Relaxed structures from a DFT study of the coincidence interface of RuAl(110) with O-terminated α-quartz SiO2(0001)

They can include metastable forms and reference structures, such as a clean host or a free molecule. Learned potentials proposed many of the starting structures, and made any amorphous part.

A slab (Al44O72Ru44Si30), relaxed in r2SCAN with the first 18 atoms held:
190
Lattice="0 8.4365 0 -14.9137 0 0 0 0 30.2904" pbc="T T F"
Si -10.472 2.587 23.124
Si -5.501 2.587 23.124
Si -0.53 2.587 23.124
Si -12.958 6.805 23.124
Si -7.987 6.805 23.124
Si -3.015 6.805 23.124
O -11.948 2.351 23.763
O -6.977 2.351 23.763
O -2.006 2.351 23.763
O -14.434 6.57 23.763
O -9.462 6.57 23.763
O -4.491 6.57 23.763
O -14.434 3.084 24.29
O -9.462 3.084 24.29
O -4.491 3.084 24.29
O -11.948 7.302 24.29
O -6.977 7.302 24.29
O -2.006 7.302 24.29
Ru -13.986 0.841 5.601
Ru -11.002 0.839 5.619
Ru -7.989 0.845 5.63
Ru -2.098 0.852 5.59
Al -9.499 2.95 5.649
Al -12.481 2.958 5.625
Al -0.59 2.954 5.604
Ru -14.001 5.066 5.571
Ru -10.992 5.063 5.593
Ru -8.007 5.059 5.637
Ru -5.039 5.068 5.605
Ru -2.088 5.058 5.626
Al -12.48 7.165 5.621
Al -0.6 7.173 5.605
Ru -5.059 0.839 5.682
Al -6.518 2.962 5.682
Al -3.59 2.952 5.652
Al -9.492 7.172 5.651
Al -6.529 7.162 5.661
Al -3.571 7.174 5.652
Al -12.492 0.843 7.742
Al -9.483 0.842 7.687
Al -0.618 0.848 7.65
Ru -14 2.927 7.678
Ru -11.001 2.931 7.728
Ru -2.085 2.971 7.708
Al -12.507 5.06 7.654
Al -9.535 5.061 7.697
Al -6.474 5.062 7.711
Al -3.58 5.07 7.729
Al -0.561 5.066 7.68
Ru -14.002 7.2 7.674
Ru -10.995 7.185 7.725
Ru -2.072 7.164 7.722
Al -6.563 0.85 7.805
Al -3.519 0.849 7.768
Ru -5.039 2.936 7.782
Ru -8.011 2.97 7.755
Ru -8.001 7.157 7.755
Ru -5.044 7.205 7.753
Al -12.54 2.955 9.729
Al -0.574 3.008 9.701
Al -0.535 7.135 9.74
Al -12.546 7.171 9.717
Ru -14.072 0.847 9.849
Al -9.505 2.977 9.792
Ru -13.99 5.064 9.766
Ru -11.036 5.065 9.806
Ru -7.973 5.071 9.77
Ru -2.069 5.074 9.816
Al -9.48 7.137 9.808
Al -3.568 7.19 9.832
Ru -10.948 0.814 9.913
Ru -8.131 0.835 9.899
Ru -5.01 0.859 9.873
Ru -1.976 0.863 9.87
Al -6.532 2.933 9.886
Al -3.558 2.966 9.877
Ru -5.022 5.078 9.865
Al -6.497 7.207 9.899
Al -9.452 5.098 11.722
Ru -12.567 0.812 11.828
Al -6.541 0.843 11.846
Ru -1.921 7.279 11.842
Ru -11.063 2.886 11.876
Ru -1.892 2.87 11.859
Ru -14.06 2.955 11.86
Al -12.545 5.024 11.873
Al -6.49 5.082 11.861
Al -0.574 5.091 11.885
Ru -13.92 7.157 11.875
Ru -11.034 7.178 11.884
Al -3.517 0.879 11.997
Ru -8.143 2.908 12.02
Al -3.46 5.062 11.969
Ru -7.98 7.213 12.096
Ru -4.941 7.2 12.051
Ru -5.082 2.945 12.151
Al -9.619 0.84 12.687
Al -0.352 0.867 12.691
Ru -10.087 3.886 13.741
Ru -7.942 5.046 13.836
Ru -9.916 6.554 13.839
Al -12.826 2.819 13.987
Al -6.776 2.429 14.081
Al -3.438 2.936 14.052
Al -0.97 7.061 14.068
O -9.747 0.245 14.441
O -0.082 0.137 14.45
Al -6.574 7.606 14.475
O -12.039 4.217 14.725
O -4.94 8.136 14.657
O -2.719 4.302 14.79
O -7.332 0.914 14.955
O -3.089 1.516 14.958
O -6.403 5.932 15.115
O -13.036 1.668 15.22
O -7.347 3.616 15.273
O -0.769 5.946 15.31
O -10.741 6.349 15.562
Si -8.78 0.531 15.731
Si -3.997 0.463 15.754
Si -14.043 0.568 15.787
Si -1.689 4.785 15.946
Si -11.464 4.99 16.065
Si -6.561 4.721 16.216
O -0.716 3.595 16.438
O -8.177 7.624 16.422
O -13.252 7.736 16.368
O -3.048 7.818 16.48
O -10.359 3.937 16.605
O -5.287 3.892 16.716
O -4.935 1.266 16.825
O -9.517 1.499 16.751
O -0.121 1.114 16.917
O -12.602 5.336 17.125
O -2.531 5.355 17.202
O -7.506 5.282 17.37
Si -0.476 2.525 17.636
Si -10.235 2.682 17.643
Si -5.314 2.568 17.721
Si -13.091 6.789 17.69
Si -8.056 6.74 17.829
Si -3.038 6.786 17.752
O -11.679 2.302 18.235
O -6.81 2.369 18.282
O -4.559 6.647 18.275
O -14.519 6.583 18.368
O -9.527 6.588 18.395
O -1.83 2.303 18.454
O -14.175 3 18.567
O -11.982 7.377 18.71
O -9.252 3.096 18.817
O -6.983 7.419 18.808
O -4.307 2.919 18.886
O -2.054 7.344 18.89
Si -12.786 2.777 19.369
Si -7.815 2.823 19.501
Si -10.583 7.138 19.516
Si -5.517 7.153 19.5
Si -2.861 2.806 19.595
Si -0.587 7.116 19.553
O -12.351 4.173 20.037
O -9.986 0.082 20.083
O -4.933 0.097 20.074
O -0.017 0.068 20.109
O -7.334 4.21 20.127
O -2.442 4.251 20.14
O -12.939 1.657 20.505
O -7.954 1.655 20.583
O -5.576 6.025 20.633
O -10.667 6.024 20.653
O -0.617 6.011 20.708
O -2.962 1.716 20.758
Si -13.92 0.61 21.273
Si -8.98 0.597 21.275
Si -3.995 0.605 21.325
Si -11.521 4.804 21.301
Si -6.446 4.845 21.337
Si -1.521 4.836 21.355
O -8.084 7.827 21.836
O -3.097 7.825 21.849
O -10.542 3.677 21.886
O -5.493 3.684 21.897
O -0.569 3.663 21.883
O -13.009 7.858 21.854
O -9.88 1.249 22.42
O -4.957 1.212 22.446
O -14.815 1.259 22.427
O -12.483 5.403 22.431
O -7.412 5.432 22.463
O -2.472 5.408 22.502

A slab (Al44O72Ru44Si30), relaxed in r2SCAN with the first 18 atoms held:
190
Lattice="0 8.4365 0 -14.9137 0 0 0 0 30.2904" pbc="T T F"
Si -10.472 2.587 23.124
Si -5.501 2.587 23.124
Si -0.53 2.587 23.124
Si -12.958 6.805 23.124
Si -7.987 6.805 23.124
Si -3.015 6.805 23.124
O -11.948 2.351 23.763
O -6.977 2.351 23.763
O -2.006 2.351 23.763
O -14.434 6.57 23.763
O -9.462 6.57 23.763
O -4.491 6.57 23.763
O -14.434 3.084 24.29
O -9.462 3.084 24.29
O -4.491 3.084 24.29
O -11.948 7.302 24.29
O -6.977 7.302 24.29
O -2.006 7.302 24.29
Ru -14.091 0.778 5.62
Ru -11.098 0.775 5.615
Ru -8.068 0.781 5.644
Ru -2.197 0.786 5.632
Al -12.574 2.894 5.619
Al -9.593 2.883 5.649
Al -0.691 2.893 5.613
Ru -14.094 5.001 5.573
Ru -11.086 5.001 5.595
Ru -8.108 4.996 5.629
Ru -5.131 5.005 5.606
Ru -2.181 4.993 5.639
Al -12.579 7.101 5.627
Al -9.586 7.112 5.648
Al -0.699 7.106 5.625
Ru -5.148 0.776 5.717
Al -6.615 2.905 5.673
Al -3.677 2.894 5.658
Al -6.62 7.092 5.663
Al -3.66 7.105 5.668
Al -12.585 0.777 7.745
Al -9.575 0.778 7.685
Al -0.723 0.785 7.699
Ru -14.09 2.858 7.673
Ru -11.097 2.866 7.726
Ru -2.18 2.899 7.726
Al -12.604 4.998 7.652
Al -9.625 4.996 7.694
Al -6.578 4.998 7.699
Al -3.674 5.004 7.729
Al -0.652 5.003 7.682
Ru -14.1 7.143 7.686
Ru -11.088 7.122 7.725
Al -3.611 0.786 7.826
Ru -8.102 2.898 7.753
Ru -5.14 2.867 7.773
Ru -8.095 7.099 7.753
Ru -5.136 7.141 7.761
Ru -2.167 7.107 7.751
Al -6.641 0.783 7.852
Al -12.637 2.894 9.732
Al -0.633 2.968 9.681
Al -12.636 7.111 9.719
Al -9.602 2.916 9.783
Ru -14.08 5.009 9.765
Ru -11.131 5.003 9.801
Ru -8.067 5.002 9.765
Ru -5.134 5.017 9.848
Ru -2.163 5.005 9.815
Al -9.572 7.069 9.809
Al -3.667 7.118 9.844
Al -0.627 7.071 9.757
Ru -11.036 0.749 9.903
Ru -14.172 0.782 9.87
Ru -8.229 0.772 9.913
Ru -5.075 0.79 9.936
Al -6.625 2.855 9.883
Al -3.697 2.931 9.853
Al -6.605 7.154 9.886
Ru -2.082 0.849 10.034
Al -9.551 5.041 11.713
Ru -12.631 0.751 11.82
Ru -2.014 2.727 11.8
Al -6.647 0.777 11.873
Ru -11.159 2.824 11.874
Ru -14.167 2.896 11.867
Al -12.637 4.956 11.865
Al -6.593 4.998 11.856
Al -3.582 5.018 11.92
Al -0.686 5.012 11.881
Ru -14.012 7.079 11.88
Ru -11.133 7.115 11.887
Ru -2.034 7.225 11.852
Ru -8.25 2.849 12.012
Ru -5.088 7.134 12.019
Ru -8.074 7.137 12.099
Ru -5.168 2.881 12.153
Al -3.569 0.712 12.577
Al -9.709 0.767 12.668
Al -0.402 0.791 12.688
Ru -10.177 3.837 13.734
Ru -8.029 4.967 13.832
Ru -9.997 6.497 13.841
Al -12.904 2.775 13.983
Al -3.584 2.955 14.026
Al -1.031 6.992 14.037
Al -6.854 2.421 14.057
O -9.849 0.216 14.444
O -0.162 0.071 14.469
O -3.313 1.232 14.491
O -12.115 4.164 14.747
Al -6.79 7.541 14.66
O -5.136 7.98 14.846
O -7.434 0.931 14.925
O -2.795 4.055 15.019
O -6.506 5.824 15.079
O -13.094 1.605 15.204
O -0.851 5.826 15.231
O -7.428 3.536 15.313
O -10.783 6.287 15.581
Si -4.071 0.381 15.701
Si -8.861 0.527 15.698
Si -14.096 0.51 15.783
Si -1.708 4.711 16.011
Si -11.515 4.929 16.076
Si -6.654 4.665 16.219
O -8.129 7.595 16.308
O -13.299 7.677 16.358
O -3.004 7.869 16.444
O -0.673 3.592 16.528
O -10.407 3.866 16.6
O -4.796 1.414 16.715
O -5.331 3.952 16.748
O -9.565 1.41 16.803
O -0.149 1.077 16.928
O -12.625 5.293 17.161
O -2.507 5.398 17.235
O -7.585 5.265 17.367
Si -0.461 2.479 17.686
Si -10.247 2.64 17.663
Si -5.283 2.613 17.709
Si -13.116 6.757 17.697
Si -3.013 6.839 17.741
Si -8.067 6.749 17.786
O -4.547 6.726 18.23
O -11.669 2.262 18.293
O -6.766 2.319 18.268
O -9.55 6.7 18.323
O -14.545 6.563 18.378
O -1.825 2.267 18.489
O -14.162 2.934 18.617
O -12.014 7.373 18.709
O -6.978 7.431 18.741
O -9.213 3.081 18.779
O -4.286 2.944 18.882
O -2.048 7.405 18.888
Si -12.771 2.758 19.417
Si -7.788 2.79 19.481
Si -10.602 7.159 19.496
Si -5.52 7.169 19.469
Si -2.853 2.805 19.615
Si -0.59 7.136 19.562
O -12.349 4.174 20.043
O -14.903 0.084 20.098
O -10.02 0.091 20.097
O -4.955 0.106 20.075
O -7.309 4.177 20.107
O -2.424 4.252 20.143
O -7.952 1.626 20.56
O -12.91 1.664 20.575
O -10.637 6.003 20.595
O -5.584 6.013 20.571
O -0.636 6.04 20.724
O -2.985 1.722 20.778
Si -13.916 0.611 21.292
Si -8.988 0.591 21.276
Si -4.013 0.6 21.332
Si -11.499 4.809 21.293
Si -6.438 4.839 21.318
Si -1.515 4.842 21.366
O -8.092 7.82 21.827
O -3.112 7.815 21.839
O -10.528 3.676 21.88
O -5.483 3.687 21.894
O -0.558 3.669 21.884
O -13.01 7.851 21.854
O -14.832 1.249 22.432
O -9.87 1.251 22.425
O -12.453 5.418 22.42
O -7.404 5.442 22.435
O -4.974 1.202 22.453
O -2.475 5.403 22.508

A slab (Al44O72Ru44Si30), relaxed in r2SCAN with the first 18 atoms held:
190
Lattice="0 8.4365 0 -14.9137 0 0 0 0 30.2904" pbc="T T F"
Si -10.472 2.587 23.124
Si -5.501 2.587 23.124
Si -0.53 2.587 23.124
Si -12.958 6.805 23.124
Si -7.987 6.805 23.124
Si -3.015 6.805 23.124
O -11.948 2.351 23.763
O -6.977 2.351 23.763
O -2.006 2.351 23.763
O -14.434 6.57 23.763
O -9.462 6.57 23.763
O -4.491 6.57 23.763
O -14.434 3.084 24.29
O -9.462 3.084 24.29
O -4.491 3.084 24.29
O -11.948 7.302 24.29
O -6.977 7.302 24.29
O -2.006 7.302 24.29
Ru -14.039 0.841 5.607
Ru -11.056 0.839 5.622
Ru -8.041 0.844 5.632
Ru -2.15 0.851 5.598
Al -12.536 2.958 5.63
Al -0.642 2.953 5.611
Ru -14.054 5.066 5.578
Ru -11.047 5.062 5.596
Ru -8.06 5.059 5.637
Ru -5.09 5.068 5.606
Ru -2.139 5.057 5.631
Al -12.534 7.164 5.627
Al -0.654 7.173 5.613
Ru -5.109 0.838 5.687
Al -9.553 2.949 5.652
Al -6.57 2.961 5.683
Al -3.64 2.952 5.657
Al -9.547 7.172 5.653
Al -6.581 7.161 5.663
Al -3.621 7.173 5.657
Al -12.546 0.842 7.747
Al -9.536 0.841 7.689
Al -0.67 0.847 7.66
Ru -14.053 2.926 7.686
Ru -11.055 2.929 7.731
Ru -2.137 2.968 7.716
Al -12.561 5.06 7.658
Al -9.588 5.06 7.697
Al -6.526 5.061 7.711
Al -3.63 5.068 7.731
Al -0.615 5.065 7.687
Ru -14.056 7.199 7.681
Ru -11.048 7.186 7.73
Ru -2.125 7.164 7.731
Al -6.616 0.848 7.808
Al -3.572 0.847 7.777
Ru -5.09 2.933 7.784
Ru -8.062 2.969 7.755
Ru -8.055 7.156 7.756
Ru -5.095 7.203 7.757
Al -12.593 2.955 9.737
Al -0.625 3.008 9.711
Al -0.59 7.136 9.749
Al -12.599 7.171 9.723
Al -9.559 2.976 9.789
Ru -14.043 5.065 9.772
Ru -11.088 5.066 9.807
Ru -8.027 5.068 9.767
Ru -2.122 5.073 9.824
Al -9.531 7.137 9.815
Al -3.622 7.19 9.841
Ru -14.124 0.846 9.858
Ru -11.002 0.812 9.914
Ru -8.184 0.836 9.903
Ru -5.065 0.855 9.88
Ru -2.028 0.864 9.883
Al -6.583 2.929 9.885
Al -3.612 2.962 9.88
Ru -5.072 5.074 9.862
Al -6.554 7.205 9.895
Al -9.504 5.097 11.717
Ru -12.613 0.808 11.835
Al -6.542 5.068 11.847
Al -6.599 0.829 11.859
Ru -11.108 2.882 11.878
Ru -1.95 2.858 11.866
Ru -14.108 2.954 11.871
Al -12.597 5.021 11.874
Al -0.629 5.084 11.892
Ru -13.974 7.153 11.882
Ru -11.092 7.174 11.893
Ru -1.974 7.274 11.856
Al -3.579 0.858 12.01
Ru -8.193 2.904 12.013
Al -3.516 5.062 11.975
Ru -5.022 7.187 12.043
Ru -8.042 7.198 12.091
Ru -5.13 2.937 12.156
Al -9.669 0.829 12.677
Al -0.398 0.864 12.697
Ru -10.106 3.888 13.732
Ru -7.955 5.041 13.828
Ru -9.947 6.543 13.839
Al -12.856 2.817 13.991
Al -6.811 2.449 14.064
Al -3.501 2.924 14.066
Al -1.028 7.063 14.084
O -0.124 0.132 14.462
O -9.794 0.252 14.451
O -12.052 4.205 14.735
O -2.737 4.276 14.787
Al -6.675 7.601 14.761
O -5.038 8.131 14.778
O -7.388 0.97 14.959
O -3.162 1.508 14.981
O -6.389 5.872 15.127
O -13.066 1.659 15.22
O -7.402 3.599 15.285
O -0.787 5.925 15.298
O -10.717 6.314 15.589
Si -8.82 0.554 15.72
Si -4.029 0.448 15.809
Si -14.068 0.556 15.788
Si -1.7 4.759 15.937
Si -11.465 4.962 16.076
Si -6.583 4.67 16.225
O -8.069 7.62 16.326
O -0.722 3.572 16.426
O -13.269 7.719 16.353
O -3.033 7.801 16.476
O -10.378 3.885 16.614
O -5.312 3.836 16.718
O -9.546 1.426 16.822
O -0.132 1.096 16.936
O -4.923 1.222 16.935
O -12.599 5.324 17.136
O -2.535 5.332 17.198
O -7.514 5.273 17.376
Si -0.498 2.513 17.638
Si -10.265 2.65 17.673
Si -13.094 6.783 17.682
Si -3.029 6.766 17.748
Si -5.329 2.55 17.77
Si -8.027 6.748 17.799
O -11.714 2.28 18.252
O -6.836 2.363 18.306
O -4.552 6.635 18.27
O -9.518 6.691 18.316
O -1.869 2.306 18.436
O -14.518 6.576 18.37
O -14.21 2.995 18.583
O -11.985 7.384 18.694
O -9.28 3.085 18.837
O -6.962 7.437 18.771
O -4.337 2.952 18.933
O -2.052 7.323 18.891
Si -12.817 2.776 19.382
Si -7.841 2.822 19.522
Si -10.58 7.151 19.485
Si -5.506 7.154 19.491
Si -2.872 2.816 19.602
Si -0.584 7.109 19.555
O -12.366 4.172 20.035
O -10.003 0.082 20.096
O -4.924 0.095 20.069
O -0.023 0.067 20.107
O -7.358 4.213 20.137
O -2.429 4.255 20.14
O -12.959 1.664 20.524
O -7.969 1.655 20.604
O -10.633 5.988 20.577
O -5.594 6.025 20.618
O -0.605 6.011 20.716
O -2.958 1.717 20.759
Si -13.934 0.607 21.28
Si -8.992 0.59 21.288
Si -3.991 0.606 21.325
Si -11.505 4.803 21.279
Si -6.453 4.844 21.338
Si -1.512 4.837 21.359
O -8.089 7.818 21.829
O -3.096 7.823 21.848
O -10.537 3.668 21.874
O -5.497 3.684 21.893
O -0.561 3.662 21.883
O -13.016 7.86 21.855
O -14.832 1.249 22.434
O -9.888 1.237 22.436
O -4.958 1.213 22.441
O -12.449 5.424 22.411
O -7.41 5.431 22.469
O -2.468 5.408 22.501

A slab (Al46O72Ru46Si30), relaxed in r2SCAN with the first 18 atoms held:
194
Lattice="0 8.4365 0 -14.9137 0 0 0 0 30.2904" pbc="T T F"
Si -11.898 1.631 23.124
Si -6.927 1.631 23.124
Si -1.956 1.631 23.124
Si -14.384 5.85 23.124
Si -9.413 5.85 23.124
Si -4.441 5.85 23.124
O -10.422 1.867 23.763
O -5.451 1.867 23.763
O -0.48 1.867 23.763
O -12.908 6.085 23.763
O -7.937 6.085 23.763
O -2.966 6.085 23.763
O -12.908 1.135 24.29
O -7.937 1.135 24.29
O -2.966 1.135 24.29
O -10.422 5.353 24.29
O -5.451 5.353 24.29
O -0.48 5.353 24.29
Ru -6.276 3.811 5.247
Ru -6.271 8.031 5.247
Ru -3.273 8.036 5.242
Al -13.739 1.703 5.314
Al -10.772 1.696 5.31
Al -7.774 1.701 5.292
Al -4.774 1.703 5.28
Al -1.786 1.703 5.312
Ru -12.249 3.807 5.291
Ru -9.277 3.803 5.294
Ru -3.278 3.812 5.27
Ru -0.306 3.813 5.285
Al -13.738 5.917 5.321
Al -10.762 5.922 5.302
Al -7.787 5.919 5.273
Al -4.761 5.922 5.273
Al -1.793 5.921 5.299
Ru -12.264 8.03 5.276
Ru -9.273 8.03 5.256
Ru -0.308 8.027 5.282
Ru -6.269 5.927 7.326
Al -7.785 8.029 7.336
Al -4.74 8.027 7.324
Ru -12.265 1.701 7.408
Ru -9.27 1.705 7.374
Ru -6.259 1.695 7.357
Ru -3.294 1.71 7.381
Ru -0.303 1.698 7.405
Al -13.732 3.811 7.399
Al -10.771 3.806 7.418
Al -7.754 3.808 7.367
Al -4.789 3.812 7.353
Al -1.794 3.807 7.387
Ru -12.243 5.916 7.394
Ru -9.265 5.909 7.377
Ru -3.276 5.912 7.384
Ru -0.328 5.919 7.399
Al -13.743 8.023 7.393
Al -10.769 8.026 7.356
Al -1.811 8.032 7.373
Al -7.736 1.7 9.41
Al -1.812 1.71 9.446
Al -13.766 5.927 9.431
Al -7.704 5.903 9.401
Al -4.793 5.912 9.408
Ru -6.227 8.041 9.381
Al -13.759 1.694 9.542
Al -10.818 1.71 9.452
Al -4.743 1.709 9.501
Ru -9.236 3.791 9.517
Ru -6.26 3.789 9.48
Ru -3.305 3.822 9.473
Ru -0.303 3.807 9.501
Al -10.756 5.893 9.474
Ru -12.251 8.015 9.504
Ru -9.3 8.019 9.458
Ru -3.285 8.025 9.491
Ru -0.342 8.029 9.501
Ru -12.268 3.814 9.559
Al -1.805 5.925 9.555
Al -7.692 8.017 11.298
Ru -9.269 1.604 11.515
Al -1.824 3.936 11.463
Al -13.771 8.079 11.504
Al -10.616 3.788 11.572
Al -7.713 3.84 11.569
Al -4.793 3.76 11.576
Ru -6.177 5.94 11.649
Ru -9.18 5.965 11.584
Al -1.811 7.913 11.625
Al -10.878 8.005 11.619
Al -4.797 8.116 11.556
Ru -6.305 1.704 11.652
Ru -3.172 1.713 11.696
Al -13.785 3.696 11.663
Ru -12.385 5.874 11.669
Ru -3.431 5.93 11.653
Ru -0.198 5.898 11.75
Ru -12.258 1.683 11.779
Ru -0.49 1.705 11.779
Ru -10.687 5.91 13.424
Ru -9.109 8.04 13.479
Ru -6.791 8.162 13.527
Ru -7.985 2.114 13.583
Ru -11.984 3.803 13.621
Al -4.724 1.685 13.713
Ru -10.624 1.863 13.708
Al -1.86 5.735 13.656
Al -13.839 1.244 13.833
Al -1.147 2.767 13.885
Al -6.481 5.395 13.971
Al -13.415 6.446 14.135
O -2.091 4.126 14.641
O -4.988 0.25 14.719
O -7.281 4.022 14.684
O -14.318 8.086 14.73
O -4.387 2.92 14.867
O -13.43 4.78 14.887
O -10.183 0.302 14.965
O -14.634 2.495 15.044
O -11.872 6.804 15.013
O -1.692 6.811 14.98
O -9.195 2.539 15.182
O -6.466 6.696 15.157
Si -3.336 3.73 15.746
Si -0.713 7.766 15.795
Si -8.308 3.662 15.931
Si -13.84 3.644 15.992
Si -11.097 7.854 15.987
Si -5.73 7.936 15.971
O -1.542 0.617 16.311
O -9.226 4.888 16.398
O -4.084 5.011 16.35
O -12.145 0.429 16.641
O -6.841 0.495 16.57
O -12.608 2.943 16.758
O -2.567 2.896 16.87
O -14.805 4.417 16.992
O -14.908 7.04 17.025
O -7.435 3.042 17.115
O -10.115 7.193 17.057
O -4.735 7.387 17.081
Si -1.964 1.576 17.594
Si -12.086 1.679 17.69
Si -9.453 5.861 17.704
Si -4.331 5.934 17.692
Si -6.985 1.619 17.759
Si -14.497 5.746 17.905
O -10.591 1.913 18.234
O -12.932 5.905 18.236
O -8.008 6.143 18.331
O -5.534 1.838 18.387
O -0.614 1.922 18.374
O -2.922 6.082 18.423
O -3.074 0.995 18.59
O -5.527 5.366 18.603
O -8.127 1.11 18.746
O -10.483 5.219 18.753
O -13.081 1.293 18.865
O -0.474 5.551 19.194
Si -9.566 1.411 19.437
Si -6.929 5.586 19.436
Si -4.429 1.3 19.461
Si -11.924 5.489 19.471
Si -14.537 1.404 19.568
Si -2.008 5.625 19.693
O -10.087 0.025 20.046
O -7.451 4.193 20.039
O -12.492 4.118 20.08
O -4.932 8.356 20.089
O -0.114 8.401 20.082
O -2.489 4.182 20.164
O -9.415 2.559 20.536
O -4.276 2.419 20.589
O -11.853 6.665 20.554
O -6.8 6.682 20.587
O -14.451 2.493 20.729
O -2.064 6.743 20.824
Si -13.425 3.601 21.332
Si -8.413 3.628 21.254
Si -3.451 3.593 21.347
Si -10.951 7.818 21.283
Si -5.898 7.828 21.303
Si -1 7.847 21.356
O -1.908 0.63 21.843
O -9.324 4.803 21.848
O -11.885 0.54 21.88
O -6.838 0.562 21.857
O -14.323 4.808 21.865
O -4.417 4.766 21.866
O -12.457 2.995 22.44
O -7.495 2.966 22.379
O -9.984 7.198 22.391
O -2.534 3.023 22.515
O -4.979 7.223 22.454
O -0.02 7.235 22.451

A slab (Al46O72Ru46Si30), relaxed in r2SCAN with the first 18 atoms held:
194
Lattice="0 8.4365 0 -14.9137 0 0 0 0 30.2904" pbc="T T F"
Si -11.898 1.631 23.124
Si -6.927 1.631 23.124
Si -1.956 1.631 23.124
Si -14.384 5.85 23.124
Si -9.413 5.85 23.124
Si -4.441 5.85 23.124
O -10.422 1.867 23.763
O -5.451 1.867 23.763
O -0.48 1.867 23.763
O -12.908 6.085 23.763
O -7.937 6.085 23.763
O -2.966 6.085 23.763
O -12.908 1.135 24.29
O -7.937 1.135 24.29
O -2.966 1.135 24.29
O -10.422 5.353 24.29
O -5.451 5.353 24.29
O -0.48 5.353 24.29
Ru -12.137 3.782 5.341
Ru -6.163 3.789 5.314
Ru -3.159 3.792 5.33
Ru -0.194 3.793 5.35
Al -7.664 5.895 5.343
Al -4.652 5.896 5.334
Ru -6.163 8.006 5.35
Ru -3.178 8.013 5.327
Ru -0.189 8.008 5.335
Al -13.622 1.679 5.382
Al -10.651 1.68 5.385
Al -7.657 1.682 5.372
Al -4.667 1.687 5.353
Al -1.673 1.678 5.378
Ru -9.157 3.782 5.356
Al -13.614 5.9 5.371
Al -10.649 5.895 5.356
Al -1.685 5.907 5.353
Ru -12.131 8.01 5.363
Ru -9.153 8.008 5.353
Ru -6.149 1.667 7.44
Ru -3.18 1.679 7.441
Al -7.63 3.785 7.427
Al -4.669 3.789 7.407
Ru -9.154 5.886 7.429
Ru -6.147 5.908 7.402
Ru -3.168 5.902 7.44
Ru -0.207 5.895 7.441
Al -4.652 8.011 7.449
Al -1.685 8.014 7.429
Ru -12.148 1.675 7.48
Ru -9.152 1.681 7.452
Ru -0.185 1.685 7.471
Al -13.608 3.792 7.455
Al -10.672 3.783 7.461
Al -1.687 3.789 7.451
Ru -12.125 5.903 7.455
Al -13.629 8.005 7.458
Al -10.63 8.006 7.472
Al -7.669 8.007 7.461
Al -7.627 5.879 9.429
Al -10.714 1.687 9.531
Al -7.609 1.679 9.482
Al -1.704 1.701 9.502
Ru -9.146 3.759 9.534
Ru -6.124 3.786 9.537
Ru -3.203 3.804 9.536
Al -13.669 5.917 9.487
Al -10.639 5.884 9.526
Al -4.66 5.907 9.481
Al -13.629 1.678 9.623
Al -4.642 1.679 9.566
Ru -12.155 3.807 9.624
Ru -0.175 3.785 9.557
Al -1.666 5.899 9.551
Ru -12.134 7.991 9.584
Ru -9.155 8.015 9.611
Ru -6.148 8.006 9.565
Ru -3.151 8.008 9.563
Ru -0.219 8.022 9.557
Al -7.637 3.892 11.535
Al -1.695 3.925 11.507
Ru -9.15 1.593 11.573
Al -10.499 3.78 11.621
Ru -6.105 5.922 11.647
Ru -9.047 5.961 11.6
Al -13.664 8.065 11.57
Al -4.623 8.194 11.597
Al -13.68 3.69 11.731
Al -4.649 3.774 11.678
Ru -12.293 5.851 11.706
Ru -3.257 5.94 11.713
Al -1.67 7.935 11.675
Al -10.797 8.01 11.711
Al -7.532 8.031 11.669
Ru -3.06 1.745 11.773
Ru -0.398 1.702 11.817
Ru -6.248 1.773 11.769
Ru -0.134 5.893 11.838
Ru -12.146 1.677 11.904
Ru -7.875 2.413 13.531
Ru -10.626 5.842 13.453
Ru -4.754 6.637 13.508
Ru -9.185 7.908 13.526
Ru -11.828 3.752 13.718
Al -4.669 1.586 13.784
Ru -10.357 1.882 13.823
Al -1.886 5.692 13.779
Al -13.842 1.21 13.878
Al -1.184 2.702 13.932
Al -7.502 5.941 13.889
Al -13.419 6.405 14.157
O -7.537 4.274 14.585
O -4.782 0.009 14.65
O -2.119 4.06 14.697
O -14.333 8.069 14.77
O -13.356 4.727 14.896
O -4.348 2.717 15.042
O -11.876 6.821 14.995
O -10.084 0.285 15.087
O -14.632 2.478 15.069
O -6.475 6.693 15.118
O -1.688 6.779 15.089
O -8.988 2.422 15.3
Si -3.352 3.675 15.827
Si -0.709 7.775 15.853
Si -5.761 7.931 15.892
Si -13.838 3.632 16.01
Si -8.282 3.717 15.957
Si -11.097 7.837 16.006
O -1.544 0.644 16.326
O -6.736 0.668 16.385
O -4.094 4.994 16.356
O -9.318 4.807 16.497
O -12.16 0.425 16.629
O -12.628 2.927 16.801
O -2.539 2.939 16.991
O -14.805 4.457 16.964
O -7.247 3.186 17.058
O -14.895 7.087 17.1
O -10.192 7.138 17.119
O -4.845 7.374 17.082
Si -1.942 1.583 17.64
Si -12.087 1.654 17.703
Si -6.909 1.705 17.659
Si -4.37 5.94 17.682
Si -9.492 5.832 17.767
Si -14.501 5.754 17.927
O -10.587 1.899 18.22
O -12.938 5.887 18.272
O -8.023 6.136 18.329
O -5.485 1.83 18.366
O -0.568 1.905 18.389
O -2.958 6.116 18.413
O -3.036 0.972 18.637
O -8.104 1.182 18.59
O -5.531 5.354 18.625
O -10.481 5.196 18.85
O -13.05 1.255 18.902
O -0.508 5.525 19.19
Si -9.514 1.409 19.381
Si -6.935 5.59 19.437
Si -4.416 1.286 19.468
Si -11.935 5.493 19.518
Si -14.511 1.376 19.591
Si -2.045 5.63 19.676
O -10.008 0.02 20.022
O -7.449 4.198 20.046
O -12.502 4.126 20.128
O -2.534 4.188 20.143
O -4.94 8.346 20.086
O -0.111 8.378 20.093
O -9.368 2.538 20.502
O -4.286 2.399 20.606
O -11.852 6.707 20.557
O -6.82 6.69 20.587
O -14.44 2.464 20.754
O -2.077 6.736 20.822
Si -8.409 3.624 21.253
Si -3.463 3.587 21.345
Si -10.907 7.844 21.26
Si -5.906 7.825 21.302
Si -13.441 3.592 21.36
Si -1.012 7.835 21.36
O -1.912 0.622 21.849
O -11.836 0.574 21.853
O -6.84 0.564 21.857
O -14.351 4.797 21.875
O -9.333 4.785 21.857
O -4.426 4.756 21.877
O -7.495 2.968 22.385
O -9.965 7.2 22.378
O -12.474 3.004 22.478
O -2.525 3.023 22.502
O -4.985 7.218 22.451
O -0.029 7.231 22.458
